Relaxed structures: Fm-3m SrF2(110) on Fm-3m PbS(110)

1 cell of SrF2(110) on 1 of PbS(110), with [1-10] along [1-10]; the film is strained by +2.9% and +2.9% in the plane and −2.5% along its normal. The learned potential PET-MAD placed the film on the substrate, for up to three pairs of terminations. DFT then relaxed up to 6 Å on each side of the interface, with the rest of the substrate held and the rest of the film rigid, and the same atoms of each slab alone.

The interface (18 F, 11 Pb, 11 S and 9 Sr atoms), relaxed in r2SCAN+rVV10:
49
Lattice="4.2033 0 0 0 5.9444 0 0 0 53.76" pbc="T T F"
Pb 0.002 0.223 7.234
S 4.201 2.885 7.309
S 2.102 0.034 9.083
Pb 2.099 3.016 9.151
Pb 4.202 0.081 11.454
S 0.002 2.871 11.482
S 2.102 0 13.477
Pb 2.102 2.972 13.477
Pb 0 0 15.578
S 0 2.972 15.578
S 2.102 0 17.68
Pb 2.102 2.972 17.68
Pb 0 0 19.782
S 0 2.972 19.782
S 2.102 0 21.883
Pb 2.102 2.972 21.883
Pb 4.162 0.102 23.948
S 0.017 2.857 23.872
Pb 2.062 3.115 26.09
S 2.052 0.137 26.329
S 0.025 3.008 27.928
Pb 3.982 0.299 28.266
F 3.026 1.544 30.573
Sr 0.984 3.08 30.747
F 3.05 4.438 30.719
Sr 3.041 0.082 32.59
F 0.936 1.552 32.627
F 0.942 4.59 32.661
F 3.039 1.596 34.61
Sr 0.937 3.057 34.636
F 3.041 4.511 34.617
Sr 3.042 0.081 36.604
F 0.939 1.538 36.605
F 0.94 4.568 36.604
F 3.041 1.596 38.594
Sr 0.94 3.053 38.594
F 3.041 4.511 38.594
Sr 3.042 0.081 40.584
F 0.939 1.538 40.584
F 0.94 4.568 40.584
Sr 0.939 3.053 42.546
F 3.042 1.589 42.586
F 3.042 4.516 42.585
F 0.94 1.537 44.539
F 0.94 4.569 44.538
Sr 3.039 0.082 44.641
Sr 0.94 3.053 46.389
F 3.045 1.7 46.523
F 3.043 4.406 46.517

The slab of Fm-3m PbS(110) alone (11 Pb and 11 S atoms), relaxed in r2SCAN+rVV10:
22
Lattice="4.2033 0 0 0 5.9444 0 0 0 34.56" pbc="T T F"
Pb 0.002 0.223 6.834
S 4.201 2.885 6.909
S 2.102 0.034 8.684
Pb 2.099 3.016 8.752
Pb 4.202 0.081 11.054
S 0.002 2.871 11.082
S 2.102 0 13.077
Pb 2.102 2.972 13.077
Pb 0 0 15.179
S 0 2.972 15.179
S 2.102 0 17.281
Pb 2.102 2.972 17.281
Pb 0 0 19.382
S 0 2.972 19.382
S 2.102 0 21.484
Pb 2.102 2.972 21.484
Pb 0.001 0.082 23.506
S 0.001 2.857 23.483
Pb 2.099 3.027 25.81
S 2.1 0.052 25.88
Pb 0.003 0.226 27.726
S 0.001 2.894 27.654

The strained slab of Fm-3m SrF2(110) alone (18 F and 9 Sr atoms), relaxed in r2SCAN+rVV10:
27
Lattice="4.2033 0 0 0 5.9444 0 0 0 30.24" pbc="T T F"
F 3.054 1.682 7.192
F 3.053 4.388 7.197
Sr 0.95 3.035 7.325
Sr 3.05 0.063 9.073
F 0.95 1.518 9.175
F 0.951 4.551 9.177
F 3.052 1.57 11.129
F 3.052 4.497 11.13
Sr 0.949 3.034 11.167
Sr 3.052 0.062 13.13
F 0.95 1.519 13.13
F 0.95 4.549 13.13
F 3.052 1.576 15.12
Sr 0.95 3.034 15.12
F 3.051 4.491 15.12
Sr 3.052 0.062 17.109
F 0.95 1.519 17.11
F 0.95 4.549 17.109
F 3.052 1.569 19.111
Sr 0.949 3.034 19.071
F 3.052 4.496 19.111
F 0.95 1.518 21.064
F 0.95 4.55 21.063
Sr 3.05 0.062 21.166
Sr 0.95 3.034 22.914
F 3.055 1.681 23.048
F 3.054 4.387 23.043
